Relaxed surfaces of Tl2Ir2O7 (Fd-3m)

Miller indices refer to the conventional cell with roughly a = 10.4 Å. A slab's termination, or an adsorbate's site, needn't be the most stable one. Unless it was free, the lattice is the bulk crystal's, which may come from another functional.

A (110) slab (8 Ir, 28 O and 8 Tl atoms), relaxed in RPBE with the first 22 atoms held:
44
Lattice="7.3874 0 0 0 10.4474 0 0 0 21.7874" pbc="T T F"
Ir 0 0 9.43
Ir 3.694 0 9.43
O 1.847 0.764 9.43
O 5.541 3.375 9.43
O 1.847 3.918 9.43
Tl 0 5.224 9.43
Tl 3.694 5.224 9.43
O 5.541 6.53 9.43
O 1.847 7.072 9.43
O 5.541 9.684 9.43
O 4.077 1.306 10.894
O 7.004 1.306 10.894
O 0.384 9.141 10.894
O 3.31 9.141 10.894
Tl 1.847 2.612 11.277
Ir 5.541 2.612 11.277
Ir 1.847 7.836 11.277
Tl 5.541 7.836 11.277
O 4.077 3.918 11.661
O 7.004 3.918 11.661
O 0.384 6.53 11.661
O 3.31 6.53 11.661
Tl 1.821 2.569 7.126
Tl 5.514 7.878 7.126
O 4.331 3.875 7.238
O 0.637 6.572 7.238
O 4.139 1.025 7.797
Ir 5.323 2.424 7.822
Ir 1.629 8.024 7.822
O 0.445 9.422 7.797
O 6.909 1.377 7.997
O 3.215 9.07 7.997
O 1.841 4.46 12.931
O 5.535 5.987 12.931
Tl 7.237 0.163 13.072
O 1.804 1.189 13.129
O 5.565 1.963 13.051
Ir 0.098 5.201 13.124
Ir 3.792 5.247 13.124
O 1.871 8.484 13.051
O 5.497 9.258 13.129
Tl 3.543 10.284 13.072
O 3.511 5.192 14.813
O 7.204 5.255 14.813

A (110) slab (8 Ir, 28 O and 8 Tl atoms), relaxed in RPBE with the first 24 atoms held:
44
Lattice="7.3874 0 0 0 10.4474 0 0 0 21.7874" pbc="T T F"
Tl 1.821 2.569 5.876
Tl 5.514 7.878 5.876
O 4.331 3.875 5.988
O 0.637 6.572 5.988
O 4.139 1.025 6.547
O 0.445 9.422 6.547
Ir 5.323 2.424 6.572
Ir 1.629 8.024 6.572
O 6.909 1.377 6.747
O 3.215 9.07 6.747
Ir 0 0 8.18
Ir 3.694 0 8.18
O 1.847 0.764 8.18
O 5.541 3.375 8.18
O 1.847 3.918 8.18
Tl 0 5.224 8.18
Tl 3.694 5.224 8.18
O 5.541 6.53 8.18
O 1.847 7.072 8.18
O 5.541 9.684 8.18
O 4.077 1.306 9.644
O 7.004 1.306 9.644
O 0.384 9.141 9.644
O 3.31 9.141 9.644
Tl 1.857 2.52 10.045
Tl 5.551 7.928 10.045
Ir 5.54 2.573 10.108
Ir 1.846 7.875 10.108
O 4.057 3.92 10.424
O 7.02 3.872 10.395
O 0.363 6.528 10.424
O 3.327 6.576 10.395
O 1.833 4.468 11.656
O 5.527 5.98 11.656
Tl 7.259 0.166 11.89
O 5.567 1.931 11.87
Ir 0.085 5.183 11.855
Ir 3.779 5.265 11.855
O 1.873 8.517 11.87
Tl 3.566 10.282 11.89
O 1.825 1.187 11.954
O 5.518 9.26 11.954
O 3.489 5.236 13.544
O 7.183 5.211 13.544

A (110) slab with Cl added as an adsorbate (1 Cl, 8 Ir, 28 O and 8 Tl atoms), relaxed in RPBE with the first 24 atoms held:
45
Lattice="7.3874 0 0 0 10.4474 0 0 0 21.7874" pbc="T T F"
O 3.511 5.192 5.724
O 7.204 5.255 5.724
O 1.804 1.189 7.409
Ir 0.098 5.201 7.413
Ir 3.792 5.247 7.413
O 5.497 9.258 7.409
Tl 7.237 0.163 7.466
O 5.565 1.963 7.486
O 1.871 8.484 7.486
Tl 3.543 10.284 7.466
O 1.841 4.46 7.606
O 5.535 5.987 7.606
O 4.077 3.918 8.877
O 7.004 3.918 8.877
O 0.384 6.53 8.877
O 3.31 6.53 8.877
Tl 1.847 2.612 9.26
Ir 5.541 2.612 9.26
Ir 1.847 7.836 9.26
Tl 5.541 7.836 9.26
O 4.077 1.306 9.644
O 7.004 1.306 9.644
O 0.384 9.141 9.644
O 3.31 9.141 9.644
O 5.536 9.679 11.024
O 1.845 0.694 11.139
O 5.616 3.417 11.135
O 1.728 7.181 11.122
Ir 3.661 10.352 11.131
Ir 7.365 10.437 11.102
O 1.62 3.887 11.212
Tl 0.113 5.39 11.236
Tl 3.728 5.204 11.277
O 5.752 6.589 11.264
O 6.919 1.362 12.555
O 3.296 8.978 12.554
O 4.162 0.965 12.74
Ir 5.323 2.375 12.672
O 0.409 9.351 12.683
Ir 1.704 8.004 12.963
O 4.336 3.758 13.361
O 0.999 6.377 13.385
Tl 1.793 2.507 13.528
Tl 5.561 7.943 13.749
Cl 1.87 8.622 15.236

A (110) slab with Cl added as an adsorbate (1 Cl, 8 Ir, 28 O and 8 Tl atoms), relaxed in RPBE with the first 24 atoms held:
45
Lattice="7.3874 0 0 0 10.4474 0 0 0 21.7874" pbc="T T F"
O 3.511 5.192 5.724
O 7.204 5.255 5.724
O 1.804 1.189 7.409
Ir 0.098 5.201 7.413
Ir 3.792 5.247 7.413
O 5.497 9.258 7.409
Tl 7.237 0.163 7.466
O 5.565 1.963 7.486
O 1.871 8.484 7.486
Tl 3.543 10.284 7.466
O 1.841 4.46 7.606
O 5.535 5.987 7.606
O 4.077 3.918 8.877
O 7.004 3.918 8.877
O 0.384 6.53 8.877
O 3.31 6.53 8.877
Tl 1.847 2.612 9.26
Ir 5.541 2.612 9.26
Ir 1.847 7.836 9.26
Tl 5.541 7.836 9.26
O 4.077 1.306 9.644
O 7.004 1.306 9.644
O 0.384 9.141 9.644
O 3.31 9.141 9.644
O 1.867 0.757 11.028
Ir 0.004 0.01 11.106
Tl 3.682 5.249 11.092
O 5.312 6.546 11.14
O 1.897 7.007 11.144
O 5.551 9.673 11.103
Ir 3.663 10.401 11.119
O 5.609 3.353 11.193
O 2.203 3.802 11.323
Tl 0.053 5.27 11.299
O 3.247 9.044 12.547
O 7.083 1.363 12.571
O 0.497 9.295 12.58
O 4.224 0.942 12.721
Ir 5.478 2.334 12.767
Ir 1.737 7.892 12.848
Tl 5.602 8.11 13.261
O 0.394 6.786 13.486
Tl 2.016 2.569 13.603
Cl 3.274 6.264 13.88
O 4.924 3.346 14.095

A (110) slab (8 Ir, 28 O and 8 Tl atoms), relaxed in RPBE with the first 24 atoms held:
44
Lattice="7.3874 0 0 0 10.4474 0 0 0 21.7874" pbc="T T F"
O 3.511 5.192 5.724
O 7.204 5.255 5.724
O 1.804 1.189 7.409
Ir 0.098 5.201 7.413
Ir 3.792 5.247 7.413
O 5.497 9.258 7.409
Tl 7.237 0.163 7.466
O 5.565 1.963 7.486
O 1.871 8.484 7.486
Tl 3.543 10.284 7.466
O 1.841 4.46 7.606
O 5.535 5.987 7.606
O 4.077 3.918 8.877
O 7.004 3.918 8.877
O 0.384 6.53 8.877
O 3.31 6.53 8.877
Tl 1.847 2.612 9.26
Ir 5.541 2.612 9.26
Ir 1.847 7.836 9.26
Tl 5.541 7.836 9.26
O 4.077 1.306 9.644
O 7.004 1.306 9.644
O 0.384 9.141 9.644
O 3.31 9.141 9.644
Ir 7.33 0.061 11.128
O 1.824 0.771 11.099
O 5.608 3.456 11.132
O 1.913 6.996 11.137
O 5.517 9.679 11.098
Ir 3.637 10.388 11.128
O 1.766 3.913 11.182
Tl 3.729 5.102 11.196
Tl 0.04 5.347 11.217
O 5.501 6.534 11.181
O 6.876 1.392 12.563
O 3.189 9.057 12.566
O 4.12 1.017 12.736
Ir 5.274 2.426 12.686
Ir 1.584 8.028 12.695
O 0.429 9.436 12.741
O 4.264 3.881 13.262
O 0.578 6.568 13.273
Tl 1.773 2.55 13.453
Tl 5.476 7.891 13.452
